Relaxed structures: R-3m SmSI(0001) on R-3m LaCuO2(01-12)

8 cells of SmSI(0001) on 6 of LaCuO2(01-12), with [10-10] along [2-1-10]; the film is strained by −0.4% and −2.9% in the plane and +1.7% along its normal. The learned potential PET-MAD placed the film on the substrate, for up to three pairs of terminations. DFT then relaxed up to 6 Å on each side of the interface, with the rest of the substrate held and the rest of the film rigid, and the same atoms of each slab alone.

The interface (36 Cu, 32 I, 36 La, 72 O, 32 S and 32 Sm atoms), relaxed in r2SCAN+rVV10:
240
Lattice="7.6638 0 0 0 18.1618 0 0 0 51.2" pbc="T T F"
O 0.004 4.649 6.766
O 3.836 4.649 6.766
O 0.004 10.703 6.766
O 3.836 10.703 6.766
O 0.004 16.757 6.766
O 3.836 16.757 6.766
Cu 0.006 2.964 7.341
Cu 3.838 2.964 7.341
La 1.919 5.849 7.25
La 5.751 5.849 7.25
Cu 0.006 9.018 7.341
Cu 3.838 9.018 7.341
La 1.919 11.903 7.25
La 5.751 11.903 7.25
Cu 0.006 15.072 7.341
Cu 3.838 15.072 7.341
La 1.919 17.957 7.25
La 5.751 17.957 7.25
O 0.005 1.242 7.845
O 3.837 1.242 7.845
O 0.005 7.296 7.845
O 3.837 7.296 7.845
O 0.005 13.35 7.845
O 3.837 13.35 7.845
O 1.921 5.856 9.6
O 5.753 5.856 9.6
O 1.921 11.91 9.6
O 5.753 11.91 9.6
O 1.921 17.964 9.6
O 5.753 17.964 9.6
La 0 1.182 10.244
La 3.832 1.182 10.244
La 0 7.236 10.244
La 3.832 7.236 10.244
La 0 13.29 10.244
La 3.832 13.29 10.244
Cu 1.92 4.185 10.27
Cu 5.752 4.185 10.27
Cu 1.92 10.239 10.27
Cu 5.752 10.239 10.27
Cu 1.92 16.293 10.27
Cu 5.752 16.293 10.27
O 1.917 2.508 10.914
O 5.749 2.508 10.914
O 1.917 8.562 10.914
O 5.749 8.562 10.914
O 1.917 14.616 10.914
O 5.749 14.616 10.914
O 0 1.064 12.678
O 3.832 1.064 12.678
O 0 7.118 12.678
O 3.832 7.118 12.678
O 0 13.172 12.678
O 3.832 13.172 12.678
La 1.916 2.416 13.335
La 5.748 2.416 13.335
Cu 0 5.443 13.335
Cu 3.832 5.443 13.335
La 1.916 8.47 13.335
La 5.748 8.47 13.335
Cu 0 11.497 13.335
Cu 3.832 11.497 13.335
La 1.916 14.524 13.335
La 5.748 14.524 13.335
Cu 0 17.551 13.335
Cu 3.832 17.551 13.335
O 0 3.768 13.993
O 3.832 3.768 13.993
O 0 9.822 13.993
O 3.832 9.822 13.993
O 0 15.876 13.993
O 3.832 15.876 13.993
O 1.916 2.276 15.767
O 5.748 2.276 15.767
O 1.916 8.33 15.767
O 5.748 8.33 15.767
O 1.916 14.384 15.767
O 5.748 14.384 15.767
Cu 1.916 0.602 16.424
Cu 5.748 0.602 16.424
La 0 3.628 16.424
La 3.832 3.628 16.424
Cu 1.916 6.655 16.424
Cu 5.748 6.655 16.424
La 0 9.682 16.424
La 3.832 9.682 16.424
Cu 1.916 12.709 16.424
Cu 5.748 12.709 16.424
La 0 15.736 16.424
La 3.832 15.736 16.424
O 1.916 4.981 17.082
O 5.748 4.981 17.082
O 1.916 11.034 17.082
O 5.748 11.034 17.082
O 1.916 17.088 17.082
O 5.748 17.088 17.082
O 0 9.552 18.849
O 3.832 15.607 18.849
O 0.001 3.488 18.856
O 3.831 3.487 18.854
O 3.833 9.53 18.861
O 0 15.584 18.86
Cu 0.001 1.824 19.51
Cu 3.831 1.821 19.506
La 1.918 4.821 19.529
La 5.747 4.817 19.532
Cu 3.834 7.871 19.54
Cu 7.663 7.881 19.477
La 1.916 10.872 19.53
La 5.748 10.874 19.529
Cu 0 13.923 19.537
Cu 3.832 13.936 19.478
La 1.915 16.926 19.531
La 5.749 16.928 19.529
O -0.001 6.212 20.122
O 3.832 12.267 20.121
O 0.001 0.154 20.164
O 3.831 0.151 20.161
O 3.834 6.201 20.205
O 0.001 12.253 20.202
O 5.755 16.849 21.949
O 1.889 4.745 21.95
O 5.778 4.741 21.953
O 1.953 10.796 21.95
O 5.713 10.798 21.951
O 1.909 16.847 21.952
La 0 0.14 22.522
La 3.833 0.145 22.527
Cu 1.897 3.036 22.481
Cu 5.771 3.033 22.489
La 0.002 6.252 22.485
Cu 1.961 9.088 22.485
Cu 5.708 9.089 22.481
La 3.833 12.303 22.481
Cu 1.897 15.139 22.489
Cu 5.771 15.141 22.485
La 3.833 6.142 22.565
La 0.001 12.199 22.567
O 1.923 1.348 23.047
O 5.727 7.401 23.047
O 5.744 1.346 23.06
O 1.942 7.401 23.055
O 1.889 13.452 23.061
O 5.779 13.454 23.054
I 3.888 3.439 25.887
I 0.058 10.235 25.875
I 0.058 14.784 25.922
I 3.896 17.01 25.906
I 0.067 1.145 25.981
I 0.069 5.644 25.953
I 3.893 7.966 25.953
I 3.902 12.472 25.986
Sm 5.186 1.161 27.953
Sm 1.364 3.394 27.967
Sm 5.159 5.688 27.961
Sm 1.371 7.961 27.953
Sm 5.176 10.201 27.967
Sm 1.337 12.511 27.958
Sm 5.207 14.758 27.962
Sm 1.33 17.022 27.965
S 2.61 1.126 28.762
S 6.435 3.423 28.763
S 2.584 5.681 28.771
S 6.451 7.944 28.758
S 2.588 10.236 28.767
S 6.427 12.479 28.768
S 2.616 14.766 28.76
S 6.413 17.043 28.77
S 5.225 1.141 30.82
S 1.393 3.411 30.82
S 5.225 5.682 30.82
S 1.393 7.952 30.82
S 5.225 10.222 30.82
S 1.393 12.492 30.82
S 5.225 14.762 30.82
S 1.393 17.033 30.82
Sm 2.647 1.141 31.624
Sm 6.479 3.411 31.624
Sm 2.647 5.681 31.624
Sm 6.479 7.952 31.624
Sm 2.647 10.222 31.624
Sm 6.479 12.492 31.624
Sm 2.647 14.762 31.624
Sm 6.479 17.032 31.624
I 0.1 1.143 33.654
I 3.932 3.413 33.654
I 0.1 5.683 33.654
I 3.932 7.953 33.654
I 0.1 10.223 33.654
I 3.932 12.494 33.654
I 0.1 14.764 33.654
I 3.932 17.034 33.654
I 5.185 1.141 37.005
I 1.353 3.411 37.005
I 5.185 5.681 37.005
I 1.353 7.952 37.005
I 5.185 10.222 37.005
I 1.353 12.492 37.005
I 5.185 14.762 37.005
I 1.353 17.033 37.005
Sm 2.641 1.142 39.037
Sm 6.473 3.412 39.037
Sm 2.641 5.683 39.037
Sm 6.473 7.953 39.037
Sm 2.641 10.223 39.037
Sm 6.473 12.493 39.037
Sm 2.641 14.764 39.037
Sm 6.473 17.034 39.037
S 0.063 1.142 39.84
S 3.894 3.412 39.84
S 0.063 5.682 39.84
S 3.894 7.953 39.84
S 0.063 10.223 39.84
S 3.894 12.493 39.84
S 0.063 14.763 39.84
S 3.894 17.034 39.84
S 2.683 1.143 41.842
S 6.515 3.414 41.842
S 2.683 5.684 41.842
S 6.515 7.954 41.842
S 2.683 10.224 41.842
S 6.515 12.495 41.842
S 2.683 14.765 41.842
S 6.515 17.035 41.842
Sm 0.104 1.143 42.598
Sm 3.936 3.413 42.598
Sm 0.104 5.683 42.598
Sm 3.936 7.953 42.598
Sm 0.104 10.224 42.598
Sm 3.936 12.494 42.598
Sm 0.104 14.764 42.598
Sm 3.936 17.034 42.598
I 5.226 1.145 44.573
I 1.394 3.416 44.573
I 5.226 5.686 44.573
I 1.394 7.956 44.573
I 5.226 10.226 44.573
I 1.394 12.496 44.573
I 5.226 14.767 44.573
I 1.394 17.037 44.573

The strained slab of R-3m SmSI(0001) alone (32 I, 32 S and 32 Sm atoms), relaxed in r2SCAN+rVV10:
96
Lattice="7.6638 0 0 0 18.1618 0 0 0 32" pbc="T T F"
I 0.081 1.137 6.6
I 3.913 3.407 6.6
I 0.081 5.677 6.6
I 3.913 7.947 6.6
I 0.081 10.217 6.6
I 3.913 12.488 6.6
I 0.081 14.758 6.6
I 3.913 17.028 6.6
Sm 5.194 1.137 8.63
Sm 1.363 3.407 8.63
Sm 5.194 5.677 8.63
Sm 1.363 7.947 8.63
Sm 5.194 10.217 8.63
Sm 1.363 12.488 8.63
Sm 5.194 14.758 8.63
Sm 1.363 17.028 8.63
S 2.613 1.137 9.44
S 6.445 3.407 9.44
S 2.613 5.677 9.44
S 6.445 7.947 9.44
S 2.613 10.217 9.44
S 6.445 12.488 9.44
S 2.613 14.758 9.44
S 6.445 17.028 9.44
S 5.238 1.137 11.493
S 1.406 3.408 11.493
S 5.238 5.678 11.493
S 1.406 7.948 11.493
S 5.238 10.218 11.493
S 1.406 12.489 11.493
S 5.238 14.759 11.493
S 1.406 17.029 11.493
Sm 2.661 1.137 12.298
Sm 6.493 3.407 12.298
Sm 2.661 5.678 12.298
Sm 6.493 7.948 12.298
Sm 2.661 10.218 12.298
Sm 6.493 12.488 12.298
Sm 2.661 14.758 12.298
Sm 6.493 17.029 12.298
I 0.114 1.139 14.328
I 3.946 3.409 14.328
I 0.114 5.679 14.328
I 3.946 7.95 14.328
I 0.114 10.22 14.328
I 3.946 12.49 14.328
I 0.114 14.76 14.328
I 3.946 17.03 14.328
I 5.199 1.137 17.678
I 1.367 3.408 17.678
I 5.199 5.678 17.678
I 1.367 7.948 17.678
I 5.199 10.218 17.678
I 1.367 12.488 17.678
I 5.199 14.759 17.678
I 1.367 17.029 17.678
Sm 2.655 1.139 19.711
Sm 6.486 3.409 19.711
Sm 2.655 5.679 19.711
Sm 6.486 7.949 19.711
Sm 2.655 10.219 19.711
Sm 6.486 12.49 19.711
Sm 2.655 14.76 19.711
Sm 6.486 17.03 19.711
S 0.076 1.138 20.514
S 3.908 3.409 20.514
S 0.076 5.679 20.514
S 3.908 7.949 20.514
S 0.076 10.219 20.514
S 3.908 12.489 20.514
S 0.076 14.76 20.514
S 3.908 17.03 20.514
S 2.696 1.14 22.516
S 6.528 3.41 22.516
S 2.696 5.68 22.516
S 6.528 7.95 22.516
S 2.696 10.221 22.516
S 6.528 12.491 22.516
S 2.696 14.761 22.516
S 6.528 17.031 22.516
Sm 0.117 1.139 23.272
Sm 3.949 3.409 23.272
Sm 0.117 5.679 23.272
Sm 3.949 7.95 23.272
Sm 0.117 10.22 23.272
Sm 3.949 12.49 23.272
Sm 0.117 14.76 23.272
Sm 3.949 17.031 23.272
I 5.239 1.142 25.247
I 1.408 3.412 25.247
I 5.239 5.682 25.247
I 1.408 7.952 25.247
I 5.239 10.223 25.247
I 1.408 12.493 25.247
I 5.239 14.763 25.247
I 1.408 17.033 25.247
